Relaxed point defects in TiSiAs4Cs4 (I222)

Each is one defect in a periodic cell, named by the atoms that it adds and removes. Nearby atoms may have rearranged, and its site needn't be the most stable one. Unless it was free, the lattice is the bulk crystal's, which may come from another functional.

As in place of one Si atom (As21Cs20Si4Ti5, charge +1), loosely relaxed in r2SCAN+rVV10:
50
Lattice="-3.8623 7.2398 9.4749 3.8623 7.2398 -9.4749 -11.587 7.2398 -3.1583" pbc="T T T"
Cs -5.028 12.283 -11.079
As -7.719 14.477 -9.477
Cs 1.176 9.433 -7.915
Cs -2.627 12.267 -7.889
As -6.438 13.083 -7.931
As -8.993 15.877 -7.927
As -2.557 8.572 -7.828
Si -3.847 7.239 -6.311
Ti -7.714 14.48 -6.253
As -2.545 5.916 -4.801
As -5.148 8.58 -4.812
Cs -8.87 9.422 -4.756
Cs 1.174 5.048 -4.714
Cs -1.223 9.44 -4.716
Cs -5.031 12.285 -4.746
As -9.013 13.155 -4.657
As -1.301 13.152 -4.68
As -6.436 15.813 -4.657
Cs -10.436 16.654 -4.72
Ti -3.859 7.243 -3.164
Si -7.721 14.483 -3.131
Cs -1.219 5.064 -1.607
As -10.285 8.614 -1.552
Cs -6.495 9.431 -1.607
Cs -2.682 12.284 -1.574
As -6.422 13.145 -1.644
As -9.003 15.829 -1.634
As -5.171 5.913 -1.527
As -2.573 8.583 -1.515
Cs -10.402 12.329 -1.537
Cs -5.042 16.69 -1.534
Si -3.872 7.238 -0.014
Ti -7.71 14.479 0.011
As -2.582 5.895 1.498
As -5.164 8.572 1.502
Cs -12.762 12.348 1.529
Cs -8.894 9.429 1.596
Cs -1.201 9.379 1.598
Cs -5.092 12.263 1.563
As -1.299 13.107 1.611
Cs -10.387 16.6 1.552
As -8.996 13.134 1.65
Ti -3.872 7.241 3.138
As -14.159 13.149 4.65
Cs -6.536 9.449 4.695
As -2.58 8.592 4.784
Cs -10.362 12.298 4.757
Si -3.861 7.245 6.282
As -5.137 8.578 7.815
Ti -3.861 7.239 9.407

Cs in place of one As atom (As19Cs21Si5Ti5, charge +2), relaxed in r2SCAN+rVV10:
50
Lattice="-3.8623 7.2398 9.4749 3.8623 7.2398 -9.4749 -11.587 7.2398 -3.1583" pbc="T T T"
Si -7.69 14.549 -9.65
Ti 3.772 7.187 -9.33
As -6.269 13.331 -8.129
As -8.922 15.904 -8.117
As -2.721 8.593 -7.877
Cs 0.977 9.396 -7.92
Cs -2.572 12.188 -7.815
Ti -7.697 14.518 -6.452
As -2.673 5.857 -4.88
Cs -10.437 16.605 -4.894
Cs 1.111 5.136 -4.757
As -5.166 8.605 -4.768
Cs -1.291 9.418 -4.758
Cs -5.035 12.469 -4.842
As -8.979 13.106 -4.833
Cs -8.882 9.466 -4.695
As -6.578 15.892 -4.698
As -1.246 13.185 -4.57
Ti -3.875 7.175 -3.179
Si -7.816 14.456 -3.242
Cs -5.561 10.03 -1.714
As -6.464 13.265 -1.69
As -9.304 15.545 -1.732
Cs -9.325 18.9 -1.68
Cs -1.237 4.998 -1.617
Cs -10.47 12.141 -1.634
Cs -2.557 12.262 -1.575
Cs -5.143 16.635 -1.595
As -5.101 5.791 -1.514
As -2.48 8.423 -1.52
Cs -7.985 7.672 -1.005
Si -3.884 7.19 0.004
Ti -7.869 14.474 -0.035
As -5.25 8.548 1.472
Cs -5.111 12.36 1.524
As -2.624 5.902 1.575
Cs -1.275 9.371 1.605
Cs -12.87 12.342 1.608
As -1.388 13.062 1.624
As -9.223 13.251 1.633
Cs -10.433 16.772 1.593
Cs -9 9.753 1.84
Si -7.833 14.487 3.129
Ti -3.913 7.286 3.182
Cs -6.531 9.408 4.822
Cs -10.483 12.349 4.803
As -14.138 13.235 4.823
As -2.626 8.653 4.855
Si -3.842 7.319 6.409
As -5.135 8.596 7.997

Cs in place of one As atom (As19Cs21Si5Ti5, charge +4), relaxed in r2SCAN+rVV10:
50
Lattice="-3.8623 7.2398 9.4749 3.8623 7.2398 -9.4749 -11.587 7.2398 -3.1583" pbc="T T T"
Cs -5.076 12.264 -11.069
Si -7.945 14.087 -9.005
As -8.894 15.854 -7.961
Cs 0.909 9.206 -7.896
Cs -2.675 12.198 -7.871
As -2.55 8.54 -7.766
As -6.452 12.939 -7.804
Ti -7.712 14.43 -6.142
Cs -8.64 9.435 -5.034
As -2.64 5.842 -4.77
As -5.141 8.574 -4.847
Cs -4.936 12.251 -4.728
As -6.355 15.757 -4.671
Cs -10.366 16.681 -4.691
Cs 0.994 4.882 -4.564
Cs -1.215 9.367 -4.645
As -8.972 13.093 -4.529
As -1.216 13.113 -4.536
Ti -3.937 7.232 -3.164
Si -7.597 14.458 -3.092
Cs -10.607 9.428 -1.745
Cs -1.306 5.11 -1.587
Cs -6.389 9.552 -1.617
Cs -2.87 11.974 -1.556
As -6.226 13.196 -1.624
As -8.749 15.948 -1.642
Cs -5.051 16.845 -1.553
As -5.364 6.027 -1.53
As -2.596 8.492 -1.475
Cs -10.799 13.228 -1.543
Ti -0.496 13.916 -0.709
Si -3.969 7.198 0.005
Ti -7.584 14.461 0.017
As -2.808 5.706 1.492
As -5.169 8.57 1.549
Cs -12.748 12.22 1.508
Cs -10.294 16.562 1.46
Cs -1.329 9.565 1.574
Cs -5.078 12.263 1.645
As -8.958 13.081 1.566
As -0.99 13.334 1.611
Cs -8.801 9.382 1.74
Ti -3.899 7.173 3.141
Si -7.73 14.419 3.158
As -2.417 8.531 4.628
As -13.918 13.255 4.605
Cs -10.311 12.204 4.723
Cs -6.5 9.383 4.783
Si -3.666 7.296 6.156
As -4.835 8.773 7.797

Cs in place of one As atom (As19Cs21Si5Ti5, charge +3, atomic moments summing to 0.7 μB), relaxed in r2SCAN+rVV10:
50
Lattice="-3.8623 7.2398 9.4749 3.8623 7.2398 -9.4749 -11.587 7.2398 -3.1583" pbc="T T T"
Cs -5.007 12.326 -11.065
Si -7.949 14.093 -9.057
Cs 0.875 9.081 -7.929
Cs -2.656 12.147 -7.892
As -8.984 15.788 -7.947
As -2.555 8.486 -7.799
As -6.346 13.082 -7.839
Ti -7.716 14.432 -6.164
As -5.124 8.526 -4.87
Cs -8.693 9.305 -4.889
As -2.652 5.778 -4.845
Cs -1.267 9.396 -4.673
Cs -4.944 12.217 -4.725
As -6.353 15.757 -4.699
Cs -10.442 16.616 -4.699
Cs 1.031 4.826 -4.564
As -1.295 13.132 -4.613
As -9.007 13.1 -4.543
Ti -3.901 7.173 -3.201
Si -7.62 14.478 -3.119
As -6.259 13.2 -1.662
As -8.66 16.07 -1.672
Cs -1.369 4.98 -1.637
As -5.329 5.984 -1.557
Cs -6.28 9.562 -1.644
Cs -2.642 12.238 -1.558
Cs -10.995 13.678 -1.649
Cs -5.022 16.813 -1.601
As -2.556 8.445 -1.5
Cs -10.776 10.042 -1.417
Ti 0.072 14.209 -0.243
Si -3.934 7.147 -0.022
Ti -7.625 14.472 -0.038
As -2.838 5.602 1.474
As -5.125 8.537 1.529
Cs -12.765 12.165 1.48
As -9.045 13.088 1.478
Cs -10.282 16.646 1.471
Cs -1.489 9.639 1.584
Cs -5.074 12.251 1.563
As -1.127 13.194 1.69
Cs -8.672 9.373 1.793
Ti -3.882 7.12 3.128
Si -7.761 14.367 3.099
As -14.031 12.97 4.53
As -2.414 8.41 4.699
Cs -10.371 12.214 4.675
Cs -6.413 9.35 4.826
Si -3.724 7.171 6.244
As -4.88 8.618 7.863

Ti in place of one As atom (As19Cs20Si5Ti6, charge +1, atomic moments summing to 1.4 μB), loosely relaxed in r2SCAN+rVV10:
50
Lattice="-3.8623 7.2398 9.4749 3.8623 7.2398 -9.4749 -11.587 7.2398 -3.1583" pbc="T T T"
Cs -4.868 12.209 -11.044
Si -7.751 14.078 -9.645
As -8.572 16.027 -8.505
As -6.276 13.163 -8.021
As -2.753 8.695 -7.865
Cs 0.687 9.043 -7.928
Cs -2.61 12.363 -7.77
Ti -7.644 14.59 -6.566
As -8.986 13.271 -4.882
Cs -10.401 16.671 -4.912
As -2.578 5.949 -4.845
As -5.15 8.596 -4.787
Cs -5.059 12.316 -4.795
As -6.362 15.832 -4.843
Cs -1.329 9.549 -4.704
Cs 1.1 4.959 -4.646
Cs -8.778 9.41 -4.626
As -1.286 13.27 -4.442
Si -7.701 14.537 -3.312
Ti -3.868 7.243 -3.144
Ti -11.521 21.304 -2.945
As -8.983 15.873 -1.788
Ti -11.377 8.986 -1.684
Cs -10.4 12.526 -1.696
As -6.438 13.218 -1.74
Cs -5.16 16.755 -1.653
Cs -1.263 5.077 -1.565
Cs -6.361 9.501 -1.562
As -5.172 5.939 -1.468
As -2.572 8.551 -1.462
Cs -2.701 12.25 -1.479
As -0.946 1.444 -1.138
Ti -7.761 14.539 -0.077
Si -3.856 7.213 0.076
Cs -8.729 9.452 1.508
Cs -5.17 12.278 1.518
As -2.665 5.782 1.604
As -5.065 8.606 1.622
Cs -1.09 9.184 1.633
Cs -12.715 12.276 1.558
As -9.049 13.181 1.575
Cs -10.41 16.747 1.553
As -1.428 12.705 1.739
Si -7.78 14.503 3.127
Ti -3.83 7.243 3.286
Cs -10.32 12.284 4.725
As -13.978 13.046 4.732
As -2.511 8.566 4.952
Cs -6.381 9.458 4.965
Si -3.694 7.217 6.527

Ti in place of one As atom (As19Cs20Si5Ti6, charge +3), loosely relaxed in r2SCAN+rVV10:
50
Lattice="-3.8623 7.2398 9.4749 3.8623 7.2398 -9.4749 -11.587 7.2398 -3.1583" pbc="T T T"
Cs -4.885 12.194 -11.068
Si -7.274 14.239 -9.32
As -8.714 15.887 -8.42
Ti 3.113 8.103 -7.903
Cs 0.528 10.113 -7.9
As -2.697 8.633 -7.834
As -6.271 12.973 -7.774
Cs -2.678 12.446 -7.742
Ti -7.687 14.537 -6.394
Cs -10.367 16.793 -4.881
Cs 1.155 5.148 -4.781
As -2.579 5.921 -4.787
As -5.235 8.47 -4.778
As -9.063 13.268 -4.826
As -6.348 15.732 -4.76
Cs -1.313 9.363 -4.65
Cs -5.063 12.116 -4.694
Cs -8.843 9.537 -4.648
As -1.09 13.116 -4.535
Si -7.74 14.484 -3.239
Ti -3.898 7.213 -3.116
Cs -10.284 12.233 -1.686
As -6.532 13.096 -1.717
As -9.026 15.801 -1.736
Cs -1.18 5.228 -1.589
Cs -6.456 9.383 -1.567
Cs -2.915 12.398 -1.58
Cs -5.185 16.627 -1.626
As -2.689 8.7 -1.506
As -5.066 5.845 -1.372
As -1.021 1.519 -1.076
Ti -0.062 13.887 -0.434
Ti -7.754 14.485 -0.033
Si -3.841 7.315 0.066
Cs -12.56 12.321 1.415
Cs -1.086 9.395 1.533
As -2.4 6.155 1.58
As -5.161 8.605 1.613
Cs -8.741 9.454 1.629
Cs -5.129 12.305 1.581
As -1.211 12.954 1.604
As -8.971 13.098 1.606
Cs -10.425 16.543 1.55
Ti -3.803 7.342 3.214
Si -7.759 14.46 3.163
As -13.624 13.245 4.538
Cs -10.178 12.159 4.76
As -2.572 8.765 4.856
Cs -6.368 9.456 5.025
Si -3.528 7.175 6.241

Ti in place of one As atom (As19Cs20Si5Ti6, charge -1), relaxed in r2SCAN+rVV10:
50
Lattice="-3.8623 7.2398 9.4749 3.8623 7.2398 -9.4749 -11.587 7.2398 -3.1583" pbc="T T T"
Cs -5.024 12.295 -10.983
Si -7.795 14.333 -9.805
As -8.89 15.881 -8.102
As -6.501 13.14 -7.984
Cs 1.103 9.259 -7.895
As -2.543 8.561 -7.809
Cs -2.636 12.261 -7.801
Ti -7.732 14.548 -6.381
Si -3.846 7.252 -6.295
Cs -8.66 9.812 -4.962
As -2.587 5.911 -4.759
As -5.073 8.656 -4.791
Cs -5.037 12.436 -4.817
Cs -10.277 16.945 -4.758
Cs -1.115 9.387 -4.668
As -9.132 13.372 -4.652
As -6.37 15.86 -4.704
Cs 1.133 5.111 -4.521
As -1.158 13.159 -4.463
Si -7.701 14.561 -3.187
Ti -3.865 7.263 -3.117
Ti -10.656 8.127 -2.716
As -6.462 13.145 -1.681
Cs -6.503 9.426 -1.619
Cs -2.868 12.187 -1.56
Cs -10.375 12.263 -1.554
As -8.94 15.876 -1.623
Cs -1.206 5.13 -1.515
As -5.171 5.914 -1.479
Cs -5.017 16.678 -1.547
As -2.578 8.556 -1.443
Ti -0.451 13.91 0.001
Ti -7.696 14.488 0.004
Si -3.885 7.208 0.071
Cs -9.063 9.334 1.317
Cs -10.302 16.709 1.493
As -2.618 5.833 1.581
As -5.236 8.489 1.575
Cs -1.11 9.269 1.623
Cs -5.192 12.149 1.618
Cs -12.765 12.344 1.665
As -9.008 13.163 1.656
As -1.66 12.789 1.87
Ti -3.865 7.222 3.233
As -2.533 8.633 4.773
Cs -6.463 9.418 4.845
Cs -10.303 12.297 4.789
As -13.769 13.525 4.887
Si -3.687 7.362 6.445
As -4.836 8.786 8.061

Ti in place of one As atom (As19Cs20Si5Ti6, charge +2, atomic moments summing to 0.9 μB), relaxed in r2SCAN+rVV10:
50
Lattice="-3.8623 7.2398 9.4749 3.8623 7.2398 -9.4749 -11.587 7.2398 -3.1583" pbc="T T T"
Cs -5.085 12.298 -11.144
Ti -8.432 15.587 -10.635
Si -7.317 14.145 -9.125
As -8.703 15.842 -8.078
Cs 0.426 10.48 -7.896
Cs -2.914 12.458 -7.894
As -2.679 8.582 -7.807
As -6.543 12.637 -7.683
Ti -7.669 14.397 -6.224
Cs 1.187 5.116 -4.876
Cs -8.762 9.594 -4.889
As -1.058 12.858 -4.907
As -2.594 5.806 -4.827
As -5.271 8.361 -4.827
Cs -10.358 16.789 -4.782
Cs -1.092 9.118 -4.727
Cs -4.96 11.968 -4.67
As -9.101 13.251 -4.685
As -6.213 15.592 -4.705
Ti -3.904 7.14 -3.171
Si -7.668 14.447 -3.168
Cs -2.693 12.201 -1.775
Cs -1.091 5.28 -1.665
Cs -6.527 9.323 -1.655
As -6.432 13.062 -1.68
As -8.894 15.857 -1.698
As -2.705 8.677 -1.615
Cs -10.305 12.311 -1.572
Cs -5.059 16.531 -1.547
As -5.013 5.757 -1.398
As -0.277 2.335 -0.029
Si -3.815 7.308 0.003
Ti -7.7 14.435 -0.014
As -1.357 13.368 1.318
As -2.184 6.38 1.482
As -5.215 8.557 1.498
Cs -1.207 9.728 1.507
Cs -12.656 12.346 1.455
Cs -5.05 12.262 1.496
Cs -10.557 16.26 1.466
Cs -8.795 9.418 1.61
As -8.949 13.012 1.595
Ti -3.795 7.306 3.085
Si -7.753 14.375 3.144
As -13.838 13.261 4.598
As -2.774 8.718 4.819
Cs -10.27 12.053 4.765
Cs -6.372 9.351 4.986
Si -3.865 7.056 6.128
Ti -4.064 7.238 8.73

Ti in place of one As atom (As19Cs20Si5Ti6, charge +4, atomic moments summing to 0.9 μB), loosely relaxed in r2SCAN+rVV10:
50
Lattice="-3.8623 7.2398 9.4749 3.8623 7.2398 -9.4749 -11.587 7.2398 -3.1583" pbc="T T T"
Ti -7.719 14.4 -12.265
Cs -4.834 12.113 -11.126
Si -7.553 14.294 -9.619
As -9.026 15.753 -8.299
As -6.486 13.033 -8.027
As -2.453 8.472 -7.829
Cs -2.982 12.744 -7.816
Ti 1.848 8.126 -7.5
Ti -7.715 14.5 -6.421
Cs -10.341 16.72 -4.864
As -2.576 5.789 -4.783
As -5.145 8.42 -4.825
Cs -5.127 12.064 -4.791
As -8.966 13.198 -4.803
As -6.308 15.728 -4.844
Cs 1.114 4.977 -4.683
Cs -1.259 9.24 -4.667
Cs -8.841 9.453 -4.615
Si -7.639 14.484 -3.261
Ti -3.833 7.162 -3.125
As -6.4 13.098 -1.767
Cs -10.242 12.23 -1.683
Cs -2.648 12.457 -1.731
As -8.903 15.796 -1.743
Cs -1.133 5.171 -1.591
As -2.608 8.703 -1.57
Cs -6.26 9.46 -1.632
Cs -5.023 16.563 -1.594
As -4.968 5.817 -1.317
As -1.324 1.82 -0.222
Ti -7.63 14.437 -0.067
Si -3.714 7.353 0.033
Cs -0.898 9.595 1.449
As -2.058 6.438 1.527
Cs -8.796 9.453 1.479
Cs -12.488 12.158 1.498
Cs -5.145 12.163 1.505
Cs -10.307 16.526 1.525
Cs -3.756 3.631 1.618
As -5.099 8.591 1.57
As -1.538 12.965 1.634
As -8.928 13.09 1.562
Ti -3.628 7.401 3.085
Si -7.666 14.374 3.14
As -4.797 5.724 4.631
Cs -10.214 12.194 4.756
As -14.221 13.286 4.799
As -2.45 8.676 4.904
Cs -6.321 9.34 4.988
Si -3.418 6.929 5.978

Ti in place of one Cs atom (As20Cs19Si5Ti6, charge +1), loosely relaxed in r2SCAN+rVV10:
50
Lattice="-3.8623 7.2398 9.4749 3.8623 7.2398 -9.4749 -11.587 7.2398 -3.1583" pbc="T T T"
Cs -5.127 12.19 -11.101
Si -7.763 14.434 -9.56
Cs 1.221 9.451 -7.955
As -6.442 13.123 -8.021
As -9.06 15.773 -8.019
Cs -2.707 12.289 -7.881
As -2.538 8.602 -7.711
Ti -7.76 14.442 -6.495
Si -3.826 7.258 -6.178
As -6.356 15.923 -4.926
Cs 1.107 4.965 -4.759
As -2.526 5.915 -4.709
As -5.151 8.571 -4.713
Cs -9.061 9.412 -4.689
Cs -5.061 12.228 -4.748
As -9.036 13.139 -4.732
As -1.427 13.14 -4.667
Cs -10.457 16.695 -4.718
Cs -1.172 9.468 -4.632
Si -7.553 14.645 -3.573
Ti -3.855 7.213 -3.072
Ti -8.882 13.377 -2.204
As -10.366 8.549 -1.578
Cs -6.586 9.32 -1.62
Cs -5.093 16.629 -1.55
As -5.195 5.868 -1.49
Cs -2.737 12.21 -1.539
As -6.545 13.055 -1.505
As -9.147 15.695 -1.472
Cs -1.137 5.01 -1.407
As -2.567 8.531 -1.438
Ti -0.056 14.4 -0.052
Si -3.923 7.214 0.041
Ti -7.72 14.483 0.26
Cs -12.603 12.329 1.344
Cs -8.918 9.541 1.395
As -5.227 8.571 1.515
As -2.69 5.858 1.553
Cs -5.038 12.242 1.642
As -1.311 13.049 1.628
Cs -1.234 9.299 1.674
Cs -10.519 16.623 1.723
As -8.98 13.125 1.789
Ti -3.966 7.212 3.173
As -14.192 13.091 4.613
Cs -6.532 9.474 4.711
As -2.645 8.527 4.813
Cs -10.464 12.386 4.817
Si -3.94 7.18 6.298
As -5.233 8.501 7.826

One Cs vacancy (As40Cs39Si10Ti10, charge -1), relaxed in r2SCAN+rVV10:
99
Lattice="-7.7247 14.4797 0 11.587 7.2398 -9.4749 -15.4493 0 -6.3166" pbc="T T T"
As -6.586 13.12 -14.267
As -9.079 15.847 -14.285
As -2.622 8.565 -14.155
Cs -6.457 9.453 -14.232
Cs -5.003 16.552 -14.18
Cs -8.901 19.535 -14.235
As -12.902 20.348 -14.144
Si -3.876 7.211 -12.639
Si 3.852 7.243 -12.631
Ti -7.799 14.5 -12.63
Cs -4.812 12.346 -11.342
As -10.29 5.905 -11.132
As -2.568 5.885 -11.125
As -5.156 8.554 -11.112
As 2.555 8.581 -11.127
Cs -8.889 9.442 -11.051
Cs -1.265 9.485 -11.096
Cs -12.786 12.292 -11.061
Cs 2.658 12.301 -11.073
Cs -2.632 16.641 -11.078
Cs -10.424 16.666 -11.06
As -2.58 20.383 -11.12
Cs -6.543 5.044 -11.029
Cs 6.559 9.441 -11.026
As -1.242 13.115 -10.967
As -9.066 13.156 -10.978
As -14.159 15.822 -10.969
As -6.444 15.811 -11.006
As 1.275 15.809 -10.999
Cs -6.543 19.533 -11.038
Ti -3.849 7.222 -9.472
Ti 3.851 7.244 -9.476
Ti -11.566 7.253 -9.464
Si -15.454 14.485 -9.463
Si -7.72 14.465 -9.496
Si 0.013 14.474 -9.474
Si 7.66 14.496 -9.468
Ti 3.844 21.684 -9.478
As -6.408 13.122 -8.02
As -16.751 15.824 -7.953
As -8.993 15.809 -7.966
As -1.281 15.822 -7.954
Cs -1.176 5.042 -7.901
Cs -8.904 5.063 -7.92
Cs -14.24 9.409 -7.901
Cs -6.514 9.424 -7.922
Cs 1.163 9.426 -7.938
Cs -18.127 12.302 -7.873
Cs -10.397 12.285 -7.867
Cs -2.671 12.297 -7.895
Cs 5.027 12.278 -7.878
As -14.168 13.145 -7.95
As 1.304 13.147 -7.941
Cs -12.767 16.649 -7.856
Cs 2.661 16.649 -7.892
Cs -5.041 16.655 -7.897
Cs -1.19 19.542 -7.924
Cs -12.864 2.26 -7.826
As -12.82 5.9 -7.814
As -5.125 5.881 -7.815
As 2.568 5.899 -7.826
As -10.273 8.59 -7.826
As -2.556 8.563 -7.825
As 5.153 8.577 -7.837
Si -11.568 7.23 -6.305
Si -3.836 7.222 -6.299
Si 3.862 7.244 -6.317
Ti -15.46 14.487 -6.304
Ti -7.694 14.455 -6.347
Ti 0.005 14.486 -6.309
Cs -10.458 2.238 -4.76
Cs -2.645 2.188 -4.755
As -10.212 5.944 -4.806
As -2.55 5.881 -4.772
As -12.846 8.593 -4.811
As -5.122 8.568 -4.8
As 2.567 8.578 -4.809
Cs -12.784 12.3 -4.759
Cs -5.036 12.284 -4.773
As -6.441 1.344 -4.661
Cs -6.532 5.055 -4.714
Cs 1.195 5.053 -4.68
Cs -8.914 9.416 -4.713
Cs -1.185 9.418 -4.702
As -16.738 13.128 -4.666
As -8.996 13.128 -4.694
As -1.283 13.139 -4.663
As -6.413 15.793 -4.684
Cs -2.691 16.659 -4.739
Ti -11.606 7.2 -3.191
Si -7.714 14.465 -3.173
Ti -3.848 7.222 -3.138
As -1.282 1.327 -1.665
As -6.429 13.13 -1.657
Cs -6.565 9.416 -1.618
Cs -10.399 12.277 -1.586
As -5.197 5.919 -1.519
As -2.588 8.579 -1.483
Cs -0.97 5.112 -1.342
